Relaxed structures from a DFT study of an adlayer of CH3 on Co/Si-terminated CoSi2(110)

They can include metastable forms and reference structures, such as a clean host or a free molecule. Learned potentials proposed many of the starting structures, and made any amorphous part.

A slab (CCo30H3Si60), relaxed in rev-vdW-DF2 with the first 54 atoms held:
94
Lattice="11.3475 0 0 -3.7825 10.6985 0 0 0 22.5" pbc="T T F"
Co 0 0 6
Si 6.935 0.446 6
Si 9.456 1.337 6
Co 5.043 1.783 6
Si 0.63 2.229 6
Si 3.152 3.12 6
Co -1.261 3.566 6
Si 5.674 4.012 6
Si 8.195 4.904 6
Co 3.783 5.349 6
Si -0.63 5.795 6
Si 1.891 6.687 6
Co -2.522 7.132 6
Si 4.413 7.578 6
Si 6.935 8.47 6
Co 2.522 8.915 6
Si -1.891 9.361 6
Si 0.63 10.253 6
Si 1.261 0.446 7.891
Co 8.195 0.892 7.891
Si 3.783 1.337 7.891
Si 6.304 2.229 7.891
Co 1.891 2.675 7.891
Si 8.826 3.12 7.891
Si 0 4.012 7.891
Co 6.935 4.458 7.891
Si 2.522 4.904 7.891
Si 5.043 5.795 7.891
Co 0.63 6.241 7.891
Si 7.565 6.687 7.891
Si -1.261 7.578 7.891
Co 5.674 8.024 7.891
Si 1.261 8.47 7.891
Si 3.782 9.361 7.891
Co -0.63 9.807 7.891
Si 6.304 10.253 7.891
Co 0 0 9.783
Si 6.935 0.446 9.783
Si 9.456 1.337 9.783
Co 5.043 1.783 9.783
Si 0.63 2.229 9.783
Si 3.152 3.12 9.783
Co -1.261 3.566 9.783
Si 5.674 4.012 9.783
Si 8.195 4.904 9.783
Co 3.783 5.349 9.783
Si -0.63 5.795 9.783
Si 1.891 6.687 9.783
Co -2.522 7.132 9.783
Si 4.413 7.578 9.783
Si 6.935 8.47 9.783
Co 2.522 8.915 9.783
Si -1.891 9.361 9.783
Si 0.63 10.253 9.783
Co 1.878 2.68 11.625
Co 0.623 6.25 11.623
Co 5.676 8.028 11.606
Co -0.604 9.794 11.625
Si 1.274 0.433 11.685
Co 8.176 0.878 11.748
Si 3.765 1.33 11.662
Si 6.296 2.26 11.667
Si 8.828 3.129 11.684
Si -0.011 4.024 11.692
Co 6.938 4.477 11.654
Si 2.52 4.917 11.693
Si 5.026 5.794 11.69
Si 7.578 6.711 11.707
Si -1.275 7.58 11.701
Si 1.304 8.466 11.741
Si 3.764 9.343 11.725
Si 6.327 10.237 11.698
Si 9.58 1.381 13.448
Co 5.003 1.783 13.492
Si 3.131 3.138 13.528
Si 5.631 3.997 13.519
Si 8.212 4.918 13.517
Si 4.52 7.533 13.518
Si 6.836 0.42 13.563
Si 0.665 2.237 13.551
Co -1.248 3.594 13.562
Co 3.759 5.37 13.569
Si -0.607 5.837 13.555
Si 1.81 6.646 13.563
Co -2.522 7.162 13.578
Si 6.886 8.452 13.568
Si -1.809 9.379 13.559
Si 0.61 10.23 13.564
Co -3.737 10.679 13.56
Co 2.562 8.811 13.659
C 3.446 10.246 15.246
H 3.044 9.183 15.398
H 4.518 10.189 15.476
H 6.687 0.114 16.018

A slab (CCo30H3Si60), relaxed in rev-vdW-DF2 with the first 54 atoms held:
94
Lattice="11.3475 0 0 -3.7825 10.6985 0 0 0 22.5" pbc="T T F"
Co 0 0 6
Si 6.935 0.446 6
Si 9.456 1.337 6
Co 5.043 1.783 6
Si 0.63 2.229 6
Si 3.152 3.12 6
Co -1.261 3.566 6
Si 5.674 4.012 6
Si 8.195 4.904 6
Co 3.783 5.349 6
Si -0.63 5.795 6
Si 1.891 6.687 6
Co -2.522 7.132 6
Si 4.413 7.578 6
Si 6.935 8.47 6
Co 2.522 8.915 6
Si -1.891 9.361 6
Si 0.63 10.253 6
Si 1.261 0.446 7.891
Co 8.195 0.892 7.891
Si 3.783 1.337 7.891
Si 6.304 2.229 7.891
Co 1.891 2.675 7.891
Si 8.826 3.12 7.891
Si 0 4.012 7.891
Co 6.935 4.458 7.891
Si 2.522 4.904 7.891
Si 5.043 5.795 7.891
Co 0.63 6.241 7.891
Si 7.565 6.687 7.891
Si -1.261 7.578 7.891
Co 5.674 8.024 7.891
Si 1.261 8.47 7.891
Si 3.782 9.361 7.891
Co -0.63 9.807 7.891
Si 6.304 10.253 7.891
Co 0 0 9.783
Si 6.935 0.446 9.783
Si 9.456 1.337 9.783
Co 5.043 1.783 9.783
Si 0.63 2.229 9.783
Si 3.152 3.12 9.783
Co -1.261 3.566 9.783
Si 5.674 4.012 9.783
Si 8.195 4.904 9.783
Co 3.783 5.349 9.783
Si -0.63 5.795 9.783
Si 1.891 6.687 9.783
Co -2.522 7.132 9.783
Si 4.413 7.578 9.783
Si 6.935 8.47 9.783
Co 2.522 8.915 9.783
Si -1.891 9.361 9.783
Si 0.63 10.253 9.783
Co 8.19 0.902 11.621
Co 1.885 2.664 11.619
Co 6.942 4.448 11.624
Co -0.645 9.816 11.621
Si 1.246 0.445 11.693
Si 3.792 1.345 11.697
Si 6.289 2.224 11.709
Si 8.841 3.124 11.707
Si -0.01 3.999 11.697
Si 2.514 4.886 11.665
Si 5.045 5.785 11.714
Co 0.638 6.236 11.655
Si 7.578 6.665 11.683
Si -1.26 7.583 11.684
Co 5.659 8.018 11.745
Si 1.239 8.47 11.663
Si 3.775 9.369 11.716
Si 6.295 10.275 11.681
Si 7.082 8.525 13.397
Si 6.952 0.465 13.547
Si 9.416 1.312 13.544
Si 0.664 2.26 13.55
Si 5.707 4.016 13.542
Si 8.175 4.896 13.54
Co 3.748 5.247 13.507
Si -0.62 5.772 13.519
Si 1.94 6.697 13.541
Co 2.429 8.963 13.504
Co 0.002 0.033 13.555
Co 5.029 1.784 13.583
Si 3.096 3.051 13.565
Co 10.09 3.554 13.58
Co -2.487 7.125 13.551
Si 4.339 7.55 13.646
Si -1.855 9.385 13.572
Si 0.557 10.276 13.553
C 4.871 7.735 15.48
H 5.731 7.09 15.72
H 5.123 8.779 15.725
H 4.018 7.427 16.103

A slab (C4Co30H12Si60), relaxed in rev-vdW-DF2 with the first 54 atoms held:
106
Lattice="11.3475 0 0 -3.7825 10.6985 0 0 0 22.5" pbc="T T F"
Co 0 0 6
Si 6.935 0.446 6
Si 9.456 1.337 6
Co 5.043 1.783 6
Si 0.63 2.229 6
Si 3.152 3.12 6
Co -1.261 3.566 6
Si 5.674 4.012 6
Si 8.195 4.904 6
Co 3.783 5.349 6
Si -0.63 5.795 6
Si 1.891 6.687 6
Co -2.522 7.132 6
Si 4.413 7.578 6
Si 6.935 8.47 6
Co 2.522 8.915 6
Si -1.891 9.361 6
Si 0.63 10.253 6
Si 1.261 0.446 7.891
Co 8.195 0.892 7.891
Si 3.783 1.337 7.891
Si 6.304 2.229 7.891
Co 1.891 2.675 7.891
Si 8.826 3.12 7.891
Si 0 4.012 7.891
Co 6.935 4.458 7.891
Si 2.522 4.904 7.891
Si 5.043 5.795 7.891
Co 0.63 6.241 7.891
Si 7.565 6.687 7.891
Si -1.261 7.578 7.891
Co 5.674 8.024 7.891
Si 1.261 8.47 7.891
Si 3.782 9.361 7.891
Co -0.63 9.807 7.891
Si 6.304 10.253 7.891
Co 0 0 9.783
Si 6.935 0.446 9.783
Si 9.456 1.337 9.783
Co 5.043 1.783 9.783
Si 0.63 2.229 9.783
Si 3.152 3.12 9.783
Co -1.261 3.566 9.783
Si 5.674 4.012 9.783
Si 8.195 4.904 9.783
Co 3.783 5.349 9.783
Si -0.63 5.795 9.783
Si 1.891 6.687 9.783
Co -2.522 7.132 9.783
Si 4.413 7.578 9.783
Si 6.935 8.47 9.783
Co 2.522 8.915 9.783
Si -1.891 9.361 9.783
Si 0.63 10.253 9.783
Co 1.879 2.696 11.598
Co 6.936 4.467 11.61
Co 0.66 6.234 11.603
Si 1.258 0.491 11.65
Co 8.172 0.915 11.712
Si 3.776 1.35 11.684
Si 6.263 2.261 11.683
Si 8.834 3.157 11.681
Si -0.012 4.016 11.68
Si 2.56 4.92 11.72
Si 5.025 5.763 11.706
Si 7.612 6.67 11.723
Si -1.256 7.555 11.703
Co 5.667 8.001 11.737
Si 1.278 8.436 11.675
Si 3.781 9.393 11.661
Si 6.292 10.246 11.651
Co -0.637 9.8 11.757
Si 9.562 1.414 13.426
Co 0.008 0.022 13.495
Si 6.87 0.468 13.523
Si 3.007 3.149 13.502
Si 5.786 3.983 13.52
Si -0.483 5.77 13.516
Si 4.326 7.474 13.497
Si 7.033 8.502 13.458
Co 2.526 8.894 13.528
Si -1.946 9.321 13.54
Si 0.693 10.304 13.499
Co 4.984 1.874 13.602
Si 0.652 2.253 13.562
Co -1.258 3.619 13.563
Si 8.13 4.859 13.562
Co 3.817 5.237 13.648
Si 1.855 6.663 13.578
Co -2.468 7.027 13.638
C 4.081 0.515 15.184
C 4.711 6.67 15.217
C -1.573 8.441 15.231
C 3.516 10.228 15.166
H 3.045 9.186 15.278
H 4.595 10.102 15.332
H 3.006 0.605 15.387
H 4.515 1.564 15.351
H 4.277 5.623 15.397
H 5.783 6.595 15.442
H -2.007 7.39 15.382
H -0.501 8.352 15.457
H 6.851 0.087 16.002
H 4.189 7.266 15.983
H -2.097 9.02 16.007
H 0.79 10.629 15.978

A slab (C4Co30H12Si60), relaxed in rev-vdW-DF2 with the first 54 atoms held:
106
Lattice="11.3475 0 0 -3.7825 10.6985 0 0 0 22.5" pbc="T T F"
Co 0 0 6
Si 6.935 0.446 6
Si 9.456 1.337 6
Co 5.043 1.783 6
Si 0.63 2.229 6
Si 3.152 3.12 6
Co -1.261 3.566 6
Si 5.674 4.012 6
Si 8.195 4.904 6
Co 3.783 5.349 6
Si -0.63 5.795 6
Si 1.891 6.687 6
Co -2.522 7.132 6
Si 4.413 7.578 6
Si 6.935 8.47 6
Co 2.522 8.915 6
Si -1.891 9.361 6
Si 0.63 10.253 6
Si 1.261 0.446 7.891
Co 8.195 0.892 7.891
Si 3.783 1.337 7.891
Si 6.304 2.229 7.891
Co 1.891 2.675 7.891
Si 8.826 3.12 7.891
Si 0 4.012 7.891
Co 6.935 4.458 7.891
Si 2.522 4.904 7.891
Si 5.043 5.795 7.891
Co 0.63 6.241 7.891
Si 7.565 6.687 7.891
Si -1.261 7.578 7.891
Co 5.674 8.024 7.891
Si 1.261 8.47 7.891
Si 3.782 9.361 7.891
Co -0.63 9.807 7.891
Si 6.304 10.253 7.891
Co 0 0 9.783
Si 6.935 0.446 9.783
Si 9.456 1.337 9.783
Co 5.043 1.783 9.783
Si 0.63 2.229 9.783
Si 3.152 3.12 9.783
Co -1.261 3.566 9.783
Si 5.674 4.012 9.783
Si 8.195 4.904 9.783
Co 3.783 5.349 9.783
Si -0.63 5.795 9.783
Si 1.891 6.687 9.783
Co -2.522 7.132 9.783
Si 4.413 7.578 9.783
Si 6.935 8.47 9.783
Co 2.522 8.915 9.783
Si -1.891 9.361 9.783
Si 0.63 10.253 9.783
Co 8.192 0.887 11.586
Co 1.926 2.655 11.621
Si -1.246 7.602 11.643
Co -0.666 9.825 11.602
Si 1.217 0.458 11.73
Si 3.823 1.334 11.715
Si 6.284 2.18 11.712
Si 8.841 3.11 11.678
Si 0.026 3.985 11.665
Co 6.905 4.426 11.727
Si 2.541 4.863 11.669
Si 5.038 5.835 11.666
Co 0.657 6.247 11.697
Si 7.561 6.658 11.652
Si 1.25 8.494 11.688
Si 3.743 9.385 11.695
Si 6.328 10.282 11.718
Co 5.681 8.057 11.772
Si -0.685 5.735 13.444
Si 7.073 0.405 13.536
Si 9.348 1.371 13.508
Si 5.584 3.892 13.494
Si 8.295 4.946 13.454
Co 3.772 5.303 13.526
Si 1.926 6.702 13.524
Co -2.484 7.151 13.476
Si 4.322 7.562 13.507
Si 7.047 8.542 13.533
Si 0.457 10.262 13.526
Co -0.026 0.136 13.644
Co 5.083 1.637 13.649
Si 0.745 2.286 13.562
Si 3.139 3.075 13.562
Co -1.218 3.525 13.552
Co 2.447 8.992 13.611
Si -1.874 9.397 13.57
C 5.977 3.09 15.213
C 4.766 6.641 15.16
C 1.547 7.625 15.201
C 6.652 9.404 15.228
H 4.296 5.603 15.286
H 5.846 6.51 15.315
H 5.549 2.043 15.397
H 7.05 3.023 15.433
H 0.473 7.715 15.405
H 1.99 8.674 15.36
H 5.578 9.477 15.447
H 7.071 10.457 15.392
H 5.455 3.686 15.98
H 2.039 7.04 15.993
H 4.327 7.204 15.998
H 7.177 8.823 16.003

A slab (C4Co30H12Si60), relaxed in rev-vdW-DF2 with the first 54 atoms held:
106
Lattice="11.3475 0 0 -3.7825 10.6985 0 0 0 22.5" pbc="T T F"
Co 0 0 6
Si 6.935 0.446 6
Si 9.456 1.337 6
Co 5.043 1.783 6
Si 0.63 2.229 6
Si 3.152 3.12 6
Co -1.261 3.566 6
Si 5.674 4.012 6
Si 8.195 4.904 6
Co 3.783 5.349 6
Si -0.63 5.795 6
Si 1.891 6.687 6
Co -2.522 7.132 6
Si 4.413 7.578 6
Si 6.935 8.47 6
Co 2.522 8.915 6
Si -1.891 9.361 6
Si 0.63 10.253 6
Si 1.261 0.446 7.891
Co 8.195 0.892 7.891
Si 3.783 1.337 7.891
Si 6.304 2.229 7.891
Co 1.891 2.675 7.891
Si 8.826 3.12 7.891
Si 0 4.012 7.891
Co 6.935 4.458 7.891
Si 2.522 4.904 7.891
Si 5.043 5.795 7.891
Co 0.63 6.241 7.891
Si 7.565 6.687 7.891
Si -1.261 7.578 7.891
Co 5.674 8.024 7.891
Si 1.261 8.47 7.891
Si 3.782 9.361 7.891
Co -0.63 9.807 7.891
Si 6.304 10.253 7.891
Co 0 0 9.783
Si 6.935 0.446 9.783
Si 9.456 1.337 9.783
Co 5.043 1.783 9.783
Si 0.63 2.229 9.783
Si 3.152 3.12 9.783
Co -1.261 3.566 9.783
Si 5.674 4.012 9.783
Si 8.195 4.904 9.783
Co 3.783 5.349 9.783
Si -0.63 5.795 9.783
Si 1.891 6.687 9.783
Co -2.522 7.132 9.783
Si 4.413 7.578 9.783
Si 6.935 8.47 9.783
Co 2.522 8.915 9.783
Si -1.891 9.361 9.783
Si 0.63 10.253 9.783
Si 3.78 1.304 11.645
Co 0.627 6.246 11.595
Co -0.64 9.803 11.617
Si 1.253 0.448 11.678
Co 8.215 0.876 11.704
Si 6.305 2.221 11.662
Co 1.912 2.697 11.704
Si 8.841 3.107 11.672
Si -0.013 4.034 11.687
Co 6.929 4.453 11.729
Si 2.525 4.914 11.701
Si 5 5.78 11.714
Si 7.592 6.669 11.678
Si -1.272 7.576 11.695
Co 5.678 8.002 11.72
Si 1.25 8.475 11.669
Si 3.767 9.343 11.677
Si 6.329 10.221 11.673
Si 6.834 0.381 13.425
Si 9.513 1.42 13.489
Co 5.018 1.74 13.504
Si 0.59 2.207 13.464
Si 5.561 3.951 13.454
Si 8.275 5.001 13.493
Si 1.775 6.717 13.513
Si 4.315 7.532 13.456
Si 7.014 8.544 13.489
Si -1.856 9.38 13.529
Si 0.581 10.236 13.543
Co 0.012 0.057 13.561
Si 3.159 3.068 13.597
Co -1.244 3.637 13.557
Co 3.709 5.372 13.636
Si -0.576 5.818 13.559
Co -2.49 7.202 13.563
Co 2.477 8.89 13.555
C 9.118 2.292 15.162
C 7.884 5.855 15.178
C 6.616 9.409 15.169
H 9.604 3.33 15.292
C 2.824 4.017 15.258
H 8.368 6.892 15.309
H 7.093 10.449 15.301
H 8.046 2.423 15.364
H 3.268 5.072 15.379
H 6.813 5.983 15.384
H 5.545 9.531 15.379
H 1.758 4.114 15.501
H 9.599 1.715 15.969
H 3.36 3.45 16.035
H 8.37 5.275 15.979
H 7.108 8.833 15.97

A slab (C4Co30H12Si60), relaxed in rev-vdW-DF2 with the first 54 atoms held:
106
Lattice="11.3475 0 0 -3.7825 10.6985 0 0 0 22.5" pbc="T T F"
Co 0 0 6
Si 6.935 0.446 6
Si 9.456 1.337 6
Co 5.043 1.783 6
Si 0.63 2.229 6
Si 3.152 3.12 6
Co -1.261 3.566 6
Si 5.674 4.012 6
Si 8.195 4.904 6
Co 3.783 5.349 6
Si -0.63 5.795 6
Si 1.891 6.687 6
Co -2.522 7.132 6
Si 4.413 7.578 6
Si 6.935 8.47 6
Co 2.522 8.915 6
Si -1.891 9.361 6
Si 0.63 10.253 6
Si 1.261 0.446 7.891
Co 8.195 0.892 7.891
Si 3.783 1.337 7.891
Si 6.304 2.229 7.891
Co 1.891 2.675 7.891
Si 8.826 3.12 7.891
Si 0 4.012 7.891
Co 6.935 4.458 7.891
Si 2.522 4.904 7.891
Si 5.043 5.795 7.891
Co 0.63 6.241 7.891
Si 7.565 6.687 7.891
Si -1.261 7.578 7.891
Co 5.674 8.024 7.891
Si 1.261 8.47 7.891
Si 3.782 9.361 7.891
Co -0.63 9.807 7.891
Si 6.304 10.253 7.891
Co 0 0 9.783
Si 6.935 0.446 9.783
Si 9.456 1.337 9.783
Co 5.043 1.783 9.783
Si 0.63 2.229 9.783
Si 3.152 3.12 9.783
Co -1.261 3.566 9.783
Si 5.674 4.012 9.783
Si 8.195 4.904 9.783
Co 3.783 5.349 9.783
Si -0.63 5.795 9.783
Si 1.891 6.687 9.783
Co -2.522 7.132 9.783
Si 4.413 7.578 9.783
Si 6.935 8.47 9.783
Co 2.522 8.915 9.783
Si -1.891 9.361 9.783
Si 0.63 10.253 9.783
Si 1.268 0.465 11.642
Co 0.627 6.249 11.581
Co 5.693 8.014 11.621
Co 8.16 0.879 11.702
Si 3.8 1.311 11.667
Si 6.291 2.273 11.66
Co 1.919 2.698 11.705
Si 8.822 3.123 11.661
Si -0.002 4.025 11.665
Co 6.914 4.481 11.715
Si 2.53 4.928 11.697
Si 5.003 5.817 11.682
Si 7.607 6.709 11.719
Si -1.277 7.57 11.708
Si 1.301 8.462 11.711
Si 3.779 9.324 11.699
Co -0.63 9.783 11.726
Si 6.294 10.234 11.653
Si 9.521 1.385 13.438
Si 8.274 4.945 13.449
Si 6.891 0.357 13.498
Co 5.063 1.768 13.54
Si 0.568 2.173 13.451
Si 3.198 3.13 13.532
Co -1.251 3.578 13.54
Si 5.612 4.037 13.534
Si -0.535 5.758 13.52
Si 1.755 6.71 13.523
Si 4.543 7.527 13.527
Si 0.697 10.274 13.487
Co 7.545 10.687 13.483
Co 3.728 5.418 13.61
Co -2.467 7.094 13.629
Si 6.924 8.455 13.558
Co 2.573 8.808 13.639
Si -1.943 9.383 13.578
C 6.034 3.084 15.174
C 2.821 4.067 15.204
C 3.487 10.226 15.205
H 5.557 2.043 15.29
H 7.11 2.957 15.349
C -1.598 8.457 15.251
H 1.747 4.156 15.41
H 3.261 5.117 15.36
H -2.032 7.401 15.379
H 3.043 9.18 15.377
H 4.557 10.139 15.431
H -0.531 8.373 15.495
H 6.752 0.122 15.975
H 3.314 3.485 15.997
H 5.578 3.646 16.004
H -2.14 9.025 16.023

A slab (C6Co30H18Si60), relaxed in rev-vdW-DF2 with the first 54 atoms held:
114
Lattice="11.3475 0 0 -3.7825 10.6985 0 0 0 22.5" pbc="T T F"
Co 0 0 6
Si 6.935 0.446 6
Si 9.456 1.337 6
Co 5.043 1.783 6
Si 0.63 2.229 6
Si 3.152 3.12 6
Co -1.261 3.566 6
Si 5.674 4.012 6
Si 8.195 4.904 6
Co 3.783 5.349 6
Si -0.63 5.795 6
Si 1.891 6.687 6
Co -2.522 7.132 6
Si 4.413 7.578 6
Si 6.935 8.47 6
Co 2.522 8.915 6
Si -1.891 9.361 6
Si 0.63 10.253 6
Si 1.261 0.446 7.891
Co 8.195 0.892 7.891
Si 3.783 1.337 7.891
Si 6.304 2.229 7.891
Co 1.891 2.675 7.891
Si 8.826 3.12 7.891
Si 0 4.012 7.891
Co 6.935 4.458 7.891
Si 2.522 4.904 7.891
Si 5.043 5.795 7.891
Co 0.63 6.241 7.891
Si 7.565 6.687 7.891
Si -1.261 7.578 7.891
Co 5.674 8.024 7.891
Si 1.261 8.47 7.891
Si 3.782 9.361 7.891
Co -0.63 9.807 7.891
Si 6.304 10.253 7.891
Co 0 0 9.783
Si 6.935 0.446 9.783
Si 9.456 1.337 9.783
Co 5.043 1.783 9.783
Si 0.63 2.229 9.783
Si 3.152 3.12 9.783
Co -1.261 3.566 9.783
Si 5.674 4.012 9.783
Si 8.195 4.904 9.783
Co 3.783 5.349 9.783
Si -0.63 5.795 9.783
Si 1.891 6.687 9.783
Co -2.522 7.132 9.783
Si 4.413 7.578 9.783
Si 6.935 8.47 9.783
Co 2.522 8.915 9.783
Si -1.891 9.361 9.783
Si 0.63 10.253 9.783
Si 1.241 0.443 11.677
Co 8.203 0.89 11.693
Si 3.799 1.319 11.663
Si 6.285 2.227 11.677
Co 1.899 2.673 11.693
Si 8.843 3.102 11.663
Si -0.02 4.01 11.677
Co 6.942 4.456 11.693
Si 2.539 4.885 11.663
Si 5.024 5.793 11.677
Co 0.638 6.239 11.693
Si 7.582 6.668 11.663
Si -1.28 7.576 11.677
Co 5.681 8.022 11.693
Si 1.278 8.451 11.664
Si 3.763 9.359 11.677
Co -0.623 9.806 11.693
Si 6.321 10.234 11.663
Si 6.878 0.409 13.455
Si 9.487 1.394 13.497
Si 0.574 2.192 13.455
Si 3.183 3.177 13.497
Si 5.617 3.975 13.455
Si 8.226 4.96 13.497
Si -0.687 5.758 13.455
Si 1.922 6.744 13.497
Si 4.356 7.541 13.455
Si 6.965 8.527 13.497
Si -1.948 9.324 13.455
Si 0.661 10.31 13.496
Co -0.009 0.038 13.563
Co 5.034 1.821 13.563
Co -1.27 3.604 13.563
Co 3.773 5.387 13.563
Co -2.531 7.17 13.563
Co 2.512 8.953 13.563
C 4.094 0.49 15.181
C 9.136 2.272 15.181
C 2.832 4.056 15.18
C 7.875 5.839 15.181
C 1.573 7.622 15.181
C 6.614 9.405 15.181
H 4.577 1.534 15.301
H 9.62 3.315 15.301
H 3.315 5.1 15.3
H 8.359 6.881 15.302
H 2.055 8.666 15.301
H 7.098 10.449 15.301
H 3.029 0.62 15.413
H 8.07 2.403 15.412
H 1.767 4.186 15.413
H 6.809 5.97 15.412
H 0.508 7.752 15.413
H 5.549 9.536 15.413
H 9.644 1.696 15.971
H 3.342 3.48 15.97
H 8.382 5.262 15.972
H 2.082 7.047 15.972
H 7.123 8.829 15.971
H 0.82 10.612 15.971

A slab (C6Co30H18Si60), relaxed in rev-vdW-DF2 with the first 54 atoms held:
114
Lattice="11.3475 0 0 -3.7825 10.6985 0 0 0 22.5" pbc="T T F"
Co 0 0 6
Si 6.935 0.446 6
Si 9.456 1.337 6
Co 5.043 1.783 6
Si 0.63 2.229 6
Si 3.152 3.12 6
Co -1.261 3.566 6
Si 5.674 4.012 6
Si 8.195 4.904 6
Co 3.783 5.349 6
Si -0.63 5.795 6
Si 1.891 6.687 6
Co -2.522 7.132 6
Si 4.413 7.578 6
Si 6.935 8.47 6
Co 2.522 8.915 6
Si -1.891 9.361 6
Si 0.63 10.253 6
Si 1.261 0.446 7.891
Co 8.195 0.892 7.891
Si 3.783 1.337 7.891
Si 6.304 2.229 7.891
Co 1.891 2.675 7.891
Si 8.826 3.12 7.891
Si 0 4.012 7.891
Co 6.935 4.458 7.891
Si 2.522 4.904 7.891
Si 5.043 5.795 7.891
Co 0.63 6.241 7.891
Si 7.565 6.687 7.891
Si -1.261 7.578 7.891
Co 5.674 8.024 7.891
Si 1.261 8.47 7.891
Si 3.782 9.361 7.891
Co -0.63 9.807 7.891
Si 6.304 10.253 7.891
Co 0 0 9.783
Si 6.935 0.446 9.783
Si 9.456 1.337 9.783
Co 5.043 1.783 9.783
Si 0.63 2.229 9.783
Si 3.152 3.12 9.783
Co -1.261 3.566 9.783
Si 5.674 4.012 9.783
Si 8.195 4.904 9.783
Co 3.783 5.349 9.783
Si -0.63 5.795 9.783
Si 1.891 6.687 9.783
Co -2.522 7.132 9.783
Si 4.413 7.578 9.783
Si 6.935 8.47 9.783
Co 2.522 8.915 9.783
Si -1.891 9.361 9.783
Si 0.63 10.253 9.783
Co 8.173 0.902 11.579
Co 1.908 2.654 11.599
Si 5.045 5.824 11.648
Si 7.545 6.637 11.609
Si 1.206 0.454 11.741
Si 3.806 1.372 11.684
Si 6.281 2.212 11.684
Si 8.857 3.114 11.695
Si -0.002 3.972 11.701
Co 6.937 4.429 11.694
Si 2.537 4.856 11.66
Co 0.619 6.211 11.741
Si -1.253 7.609 11.665
Si 1.252 8.443 11.655
Si 3.77 9.383 11.671
Co -0.671 9.821 11.732
Si 6.297 10.29 11.689
Co 5.71 8.053 11.76
Co 8.776 7.11 13.44
Si 0.739 10.339 13.35
Si 7.004 0.398 13.527
Si 9.235 1.382 13.525
Si 0.79 2.235 13.526
Si 3.139 3.098 13.544
Si 5.635 3.954 13.49
Si 8.241 4.897 13.495
Co 3.791 5.296 13.513
Si -0.74 5.73 13.479
Si 1.97 6.69 13.466
Si 4.359 7.529 13.48
Si 7.017 8.586 13.543
Co 11.199 0.191 13.619
Co 5.083 1.736 13.595
Co 10.119 3.442 13.642
Co 2.505 8.937 13.559
Si -1.967 9.384 13.614
C 4.779 6.622 15.146
C 5.965 3.098 15.202
C -0.362 4.916 15.205
C 1.597 7.588 15.152
C 6.532 9.458 15.213
H 5.512 2.049 15.343
H 4.292 5.592 15.279
H 5.857 6.48 15.31
H 1.952 8.672 15.292
H -0.779 3.864 15.383
H 0.71 4.854 15.437
H 0.525 7.603 15.377
H 5.446 9.516 15.37
C -1.437 9.705 15.446
H 6.927 10.515 15.389
H 7.027 3 15.457
H 2.505 0.085 15.598
H -0.519 9.174 15.736
H 2.133 7.043 15.942
H 5.428 3.684 15.966
H -0.9 5.505 15.965
H 4.34 7.202 15.973
H 7.008 8.883 16.023
H -2.241 9.368 16.118

A slab (C6Co30H18Si60), relaxed in rev-vdW-DF2 with the first 54 atoms held:
114
Lattice="11.3475 0 0 -3.7825 10.6985 0 0 0 22.5" pbc="T T F"
Co 0 0 6
Si 6.935 0.446 6
Si 9.456 1.337 6
Co 5.043 1.783 6
Si 0.63 2.229 6
Si 3.152 3.12 6
Co -1.261 3.566 6
Si 5.674 4.012 6
Si 8.195 4.904 6
Co 3.783 5.349 6
Si -0.63 5.795 6
Si 1.891 6.687 6
Co -2.522 7.132 6
Si 4.413 7.578 6
Si 6.935 8.47 6
Co 2.522 8.915 6
Si -1.891 9.361 6
Si 0.63 10.253 6
Si 1.261 0.446 7.891
Co 8.195 0.892 7.891
Si 3.783 1.337 7.891
Si 6.304 2.229 7.891
Co 1.891 2.675 7.891
Si 8.826 3.12 7.891
Si 0 4.012 7.891
Co 6.935 4.458 7.891
Si 2.522 4.904 7.891
Si 5.043 5.795 7.891
Co 0.63 6.241 7.891
Si 7.565 6.687 7.891
Si -1.261 7.578 7.891
Co 5.674 8.024 7.891
Si 1.261 8.47 7.891
Si 3.782 9.361 7.891
Co -0.63 9.807 7.891
Si 6.304 10.253 7.891
Co 0 0 9.783
Si 6.935 0.446 9.783
Si 9.456 1.337 9.783
Co 5.043 1.783 9.783
Si 0.63 2.229 9.783
Si 3.152 3.12 9.783
Co -1.261 3.566 9.783
Si 5.674 4.012 9.783
Si 8.195 4.904 9.783
Co 3.783 5.349 9.783
Si -0.63 5.795 9.783
Si 1.891 6.687 9.783
Co -2.522 7.132 9.783
Si 4.413 7.578 9.783
Si 6.935 8.47 9.783
Co 2.522 8.915 9.783
Si -1.891 9.361 9.783
Si 0.63 10.253 9.783
Co 8.172 0.885 11.579
Co 1.908 2.65 11.589
Si 2.5 4.854 11.622
Si 5.06 5.822 11.626
Si 7.556 6.64 11.626
Si 1.206 0.449 11.738
Si 3.806 1.366 11.683
Si 6.285 2.22 11.683
Si 8.854 3.081 11.674
Si 0 3.978 11.688
Co 0.602 6.23 11.741
Si -1.289 7.607 11.694
Co 5.716 8.055 11.73
Si 1.257 8.448 11.665
Si 3.762 9.354 11.697
Co -0.674 9.814 11.743
Si 6.297 10.3 11.688
Co 6.947 4.432 11.751
Co 3.764 5.319 13.435
Si 4.346 7.493 13.437
Si 0.736 10.332 13.351
Si 7.001 0.407 13.52
Si 9.215 1.378 13.545
Si 0.82 2.235 13.519
Si 5.589 3.995 13.514
Si 8.262 4.861 13.533
Si -0.728 5.713 13.476
Si 1.958 6.69 13.48
Co 8.766 7.124 13.492
Si 7.012 8.638 13.51
Co 11.195 0.217 13.619
Co 5.084 1.738 13.588
Si 3.138 3.113 13.552
Co 10.131 3.427 13.616
Co 2.506 8.948 13.605
Si -1.956 9.396 13.643
C 5.93 3.1 15.207
C -0.314 4.849 15.178
C 7.845 5.826 15.172
H 8.291 6.886 15.246
C 1.62 7.557 15.181
C 6.525 9.416 15.216
H 5.514 2.036 15.336
H 1.983 8.64 15.326
H -0.749 3.802 15.358
H 0.765 4.761 15.365
H 6.768 5.945 15.358
H 0.556 7.573 15.445
H 5.439 9.466 15.373
H 6.925 10.466 15.41
H 6.994 3.025 15.47
C -1.435 9.769 15.466
H 2.564 0.143 15.591
H -0.549 9.195 15.774
H 2.2 7.003 15.933
H 5.367 3.665 15.967
H 8.319 5.307 16.019
H -0.794 5.436 15.977
H 6.999 8.818 16.012
H -2.26 9.497 16.141
